Relaxed point defects in BiSb3Te6 (R-3m)

Each is one defect in a periodic cell, named by the atoms that it adds and removes. Nearby atoms may have rearranged, and its site needn't be the most stable one. Unless it was free, the lattice is the bulk crystal's, which may come from another functional.

One interstitial Cu atom (Bi6CuSb18Te36, charge +3), relaxed in r2SCAN+rVV10:
61
Lattice="-4.3141 -2.4908 -10.3688 8.6282 4.9815 -10.3688 0 -14.9446 0" pbc="T T T"
Sb 4.325 -0.042 -18.768
Bi 4.295 -7.454 -18.658
Te 4.327 -2.484 -17.059
Te 2.134 -13.71 -16.996
Te 4.286 -10.046 -17.001
Te 2.1 -6.176 -16.965
Te 6.402 -1.267 -14.152
Te -0.003 -12.46 -14.132
Te 2.105 -8.765 -14.144
Te 6.561 -8.737 -14.111
Te -0.007 -4.984 -14.054
Te 4.297 -4.908 -14.141
Te 2.151 -1.251 -14.13
Te 4.334 -12.44 -14.044
Sb -2.169 -11.181 -12.363
Sb 2.173 -11.192 -12.375
Sb 0.02 -7.503 -12.412
Bi 4.312 -7.449 -12.449
Sb 2.17 -3.759 -12.359
Sb 6.45 -3.702 -12.413
Sb 4.336 0.01 -12.381
Sb 6.525 3.766 -12.376
Bi 0.001 -14.942 -12.283
Sb -2.123 -3.762 -12.344
Te 2.158 -13.696 -10.371
Te 0.007 -9.974 -10.372
Te 4.304 -9.949 -10.404
Te -2.164 -6.209 -10.369
Te 2.157 -6.224 -10.371
Te 6.478 -6.24 -10.369
Te 4.309 -2.475 -10.369
Te 6.481 1.228 -10.405
Te -2.164 -13.679 -10.338
Te 0.012 -2.502 -10.338
Bi 4.316 2.49 -8.457
Sb -2.209 -16.218 -8.368
Sb -0.019 -12.462 -8.361
Sb 2.145 -8.692 -8.385
Sb 6.435 -8.686 -8.396
Sb 2.139 -1.258 -8.367
Sb 6.488 -1.271 -8.383
Sb -2.137 -8.748 -8.33
Bi 0.004 -5.002 -8.29
Sb 4.296 -4.947 -8.331
Te 4.322 -7.465 -6.689
Te -0.021 -0.012 -6.698
Te -2.086 -11.183 -6.591
Te 2.168 -11.202 -6.609
Te 0.016 -7.544 -6.601
Te -2.246 -3.714 -6.632
Te 2.212 -3.684 -6.597
Te 4.32 0.005 -6.611
Cu 4.324 2.483 -5.197
Te 2.215 -6.274 -3.776
Te -0.01 -9.966 -3.683
Te 0.03 -2.403 -3.743
Te 2.181 1.258 -3.742
Bi 0.02 -4.994 -2.082
Sb -0.009 -12.409 -1.975
Te -0.001 -14.943 -0.004
Te 0.001 -7.471 -0.003

One interstitial Cu atom (Bi6CuSb18Te36, charge -1), relaxed in r2SCAN+rVV10:
61
Lattice="-4.3141 -2.4908 -10.3688 8.6282 4.9815 -10.3688 0 -14.9446 0" pbc="T T T"
Bi 4.282 -7.459 -18.723
Sb 4.304 0.001 -18.709
Te 4.414 -10.042 -16.98
Te 4.315 -2.489 -17.006
Te 2.101 -6.236 -16.917
Te 2.197 1.263 -16.947
Te 2.139 -8.714 -14.199
Te 4.334 -4.934 -14.173
Te 2.227 -1.278 -14.152
Te 6.45 -1.262 -14.185
Te 0.001 -12.366 -14.141
Te 6.484 -8.83 -14.126
Te -0.005 -4.97 -14.105
Te 4.377 -12.414 -14.045
Bi 0.016 -14.93 -12.416
Sb -2.119 -11.163 -12.392
Sb 2.148 -11.168 -12.385
Sb 0.025 -7.462 -12.447
Bi 4.314 -7.442 -12.383
Sb -2.153 -3.724 -12.4
Sb 2.21 -3.715 -12.394
Sb 6.489 -3.725 -12.436
Sb 4.339 -0.031 -12.387
Sb 6.47 3.729 -12.223
Te -2.164 -13.671 -10.428
Te 0.001 -9.963 -10.373
Te -2.155 -6.227 -10.372
Te 2.158 -6.227 -10.372
Te 6.47 -6.23 -10.372
Te 0.017 -2.51 -10.429
Te 4.316 -2.492 -10.371
Te 2.158 1.246 -10.375
Te 4.298 -9.948 -10.314
Te 6.479 1.214 -10.316
Sb -2.156 -16.187 -8.517
Sb -0.028 -12.418 -8.364
Sb 2.108 -8.739 -8.351
Bi 0.001 -5.016 -8.36
Sb 2.172 -1.29 -8.365
Sb 6.435 -1.292 -8.351
Sb -2.174 -8.73 -8.305
Sb 6.47 -8.732 -8.343
Sb 4.29 -4.993 -8.295
Bi 4.297 2.473 -8.328
Te -0.06 -0.042 -6.699
Te -2.136 -11.193 -6.558
Te 2.088 -11.177 -6.596
Te -0.017 -7.523 -6.568
Te 4.321 -7.484 -6.638
Te -2.167 -3.624 -6.615
Te 4.314 -0.09 -6.603
Te 2.177 -3.739 -6.547
Cu -2.12 -1.23 -5.21
Te 2.117 -13.72 -3.798
Te 2.212 -6.22 -3.822
Te -0.096 -2.414 -3.759
Te -0.001 -9.968 -3.735
Sb 0.009 -12.458 -2.035
Bi 0.031 -4.999 -2.017
Te 0.001 -7.475 -0.001
Te 0 -0.002 -0.002

One interstitial Cu atom (Bi6CuSb18Te36, charge +2, atomic moments summing to 0.7 μB), relaxed in r2SCAN+rVV10:
61
Lattice="-4.3141 -2.4908 -10.3688 8.6282 4.9815 -10.3688 0 -14.9446 0" pbc="T T T"
Sb 4.323 -0.039 -18.764
Bi 4.295 -7.464 -18.667
Te 4.327 -2.49 -17.062
Te 4.294 -10.04 -16.994
Te 2.102 -6.177 -16.981
Te 2.145 1.239 -16.99
Te -0.015 -12.458 -14.138
Te 2.102 -8.761 -14.139
Te 6.551 -8.738 -14.117
Te 4.296 -4.908 -14.129
Te 2.149 -1.257 -14.136
Te 6.404 -1.272 -14.144
Te 4.319 2.493 -14.061
Te -0.003 -4.99 -14.048
Sb -2.162 -11.185 -12.354
Sb 2.173 -11.2 -12.382
Sb 0.021 -7.502 -12.4
Bi 4.321 -7.452 -12.441
Sb 6.454 -3.703 -12.401
Sb 4.33 0.012 -12.383
Sb 6.518 3.764 -12.384
Bi -0.003 -14.944 -12.295
Sb -2.127 -3.758 -12.348
Sb 2.169 -3.749 -12.349
Te 2.157 -13.696 -10.372
Te 0.007 -9.974 -10.372
Te 4.303 -9.951 -10.401
Te -2.161 -6.215 -10.37
Te 2.157 -6.224 -10.372
Te 6.476 -6.236 -10.369
Te 4.309 -2.478 -10.369
Te 6.478 1.23 -10.401
Te -2.162 -13.681 -10.341
Te 0.011 -2.498 -10.341
Sb -0.014 -12.463 -8.357
Sb 2.146 -8.702 -8.393
Sb 6.44 -8.691 -8.392
Sb -2.203 -1.27 -8.358
Sb 6.48 -1.266 -8.391
Sb 2.139 -1.25 -8.361
Bi 4.319 2.491 -8.447
Sb -2.139 -8.748 -8.341
Bi -0.003 -4.997 -8.3
Sb 4.293 -4.949 -8.342
Te -0.006 -14.944 -6.68
Te 4.319 -7.46 -6.693
Te -2.088 -11.179 -6.597
Te 2.172 -11.195 -6.605
Te 0.02 -7.542 -6.613
Te -2.235 -3.714 -6.626
Te 2.213 -3.688 -6.602
Te 4.33 0.003 -6.605
Cu 4.323 2.484 -5.195
Te 2.213 -6.273 -3.763
Te -0.011 -9.96 -3.68
Te 0.021 -2.41 -3.749
Te 2.17 1.253 -3.75
Bi 0.021 -4.986 -2.074
Sb -0.007 -12.413 -1.979
Te 0 -14.942 -0.004
Te 0.001 -7.47 -0.003

One interstitial Cu atom (Bi12CuSb36Te72, charge +1), relaxed in r2SCAN+rVV10:
121
Lattice="-4.3141 -12.4538 10.3688 -12.9424 2.4908 10.3688 -12.9424 -2.4908 -10.3688" pbc="T T T"
Te -15.033 -3.685 -6.629
Te -10.866 -3.667 -6.624
Te -15.021 -6.23 -3.769
Te -17.236 -2.414 -3.775
Te -12.933 -2.479 -3.676
Te -8.619 -2.427 -3.748
Te -10.823 -6.254 -3.567
Sb -15.054 -8.691 -2.078
Bi -17.266 -4.972 -2.068
Bi -8.577 -4.946 -1.968
Sb -19.399 -1.242 -2.038
Sb -15.115 -1.229 -2.001
Sb -10.782 -1.242 -2.003
Sb -6.493 -1.234 -2.006
Sb -13.001 -4.946 -1.925
Te -15.086 -11.19 -0.019
Te -17.237 -7.466 -0.019
Te -12.943 -7.474 0.001
Te -8.627 -7.484 0.016
Te -19.412 -3.72 -0.019
Te -15.113 -3.723 0.002
Te -10.789 -3.724 0.02
Te -6.446 -3.722 0.016
Te -21.558 -0.008 -0.018
Te -17.258 -0.004 -0.001
Te -12.945 0.002 0.006
Sb -15.079 -13.602 1.858
Sb -23.702 -6.257 1.947
Sb -19.325 -6.252 1.858
Sb -25.892 -2.452 1.946
Sb -19.386 -13.675 1.985
Bi -17.246 -9.954 2.034
Sb -21.545 -9.946 1.986
Sb -12.913 -9.927 2.015
Sb -15.055 -6.221 2.018
Sb -10.784 -6.217 2.015
Sb -6.464 -6.221 2.024
Bi -21.567 -2.487 2.021
Sb -17.252 -2.467 2.026
Sb -8.61 -2.46 2.019
Bi -12.937 -2.476 2.053
Bi -4.292 -2.466 2.06
Te -21.569 -12.451 3.676
Te -17.24 -12.513 3.714
Te -12.964 -12.456 3.667
Te -23.664 -8.693 3.73
Te -19.457 -8.667 3.711
Te -21.553 -5.082 3.749
Te -4.314 -5.052 3.728
Te -25.889 -4.986 3.675
Te -17.264 -5.001 3.666
Te -8.645 -4.984 3.704
Te -15.041 -8.689 3.751
Te -10.84 -8.689 3.764
Te -6.422 -8.696 3.763
Te -12.948 -5.04 3.77
Te -19.371 -1.227 3.762
Te -15.168 -1.222 3.769
Te -10.735 -1.214 3.761
Te -6.524 -1.209 3.765
Cu -23.679 -3.703 4.267
Te -23.651 -11.232 6.592
Te -19.455 -11.232 6.608
Te -15.037 -11.234 6.613
Te -10.836 -11.233 6.608
Te -25.851 -7.404 6.597
Te -17.242 -7.408 6.615
Te -8.619 -7.412 6.59
Te -19.352 -3.759 6.628
Te -15.152 -3.764 6.601
Te -10.727 -3.759 6.601
Te -6.514 -3.759 6.585
Te -12.934 0.06 6.595
Te -21.559 -7.475 6.686
Te -12.936 -7.468 6.67
Te -4.285 -7.46 6.65
Te -17.251 0.005 6.666
Te -8.61 0.008 6.657
Bi -25.884 -9.981 8.3
Bi -17.255 -9.974 8.336
Bi -8.636 -9.97 8.328
Sb -4.326 -9.98 8.326
Sb -15.12 -6.237 8.345
Sb -10.785 -6.238 8.333
Sb -6.486 -6.235 8.32
Sb -17.265 -2.505 8.344
Bi -12.947 -2.494 8.317
Sb -8.637 -2.506 8.343
Sb -15.107 1.245 8.335
Sb -10.8 1.238 8.339
Sb -21.566 -10.001 8.37
Sb -12.953 -9.987 8.367
Sb -23.734 -6.301 8.445
Sb -19.432 -6.248 8.351
Te -6.457 -8.71 10.344
Te -8.622 -4.982 10.344
Te -10.777 -1.242 10.343
Te -12.939 -12.449 10.373
Te -8.622 -12.449 10.36
Te -23.725 -8.742 10.372
Te -19.416 -8.726 10.372
Te -15.098 -8.717 10.37
Te -10.779 -8.718 10.359
Te -17.261 -4.984 10.387
Te -12.928 -4.982 10.363
Te -15.094 -1.231 10.367
Sb -15.16 -3.77 12.261
Sb -23.706 -11.218 12.396
Sb -19.421 -11.213 12.381
Sb -15.076 -11.202 12.374
Sb -10.78 -11.202 12.368
Bi -21.558 -7.474 12.42
Sb -17.246 -7.478 12.381
Bi -12.934 -7.472 12.405
Te -21.584 -10.036 14.14
Te -17.268 -9.981 14.067
Te -12.944 -10.024 14.124
Te -15.165 -6.192 14.091
Te -19.355 -8.747 16.965
Te -15.144 -8.744 16.953
Te -17.253 -9.962 20.713
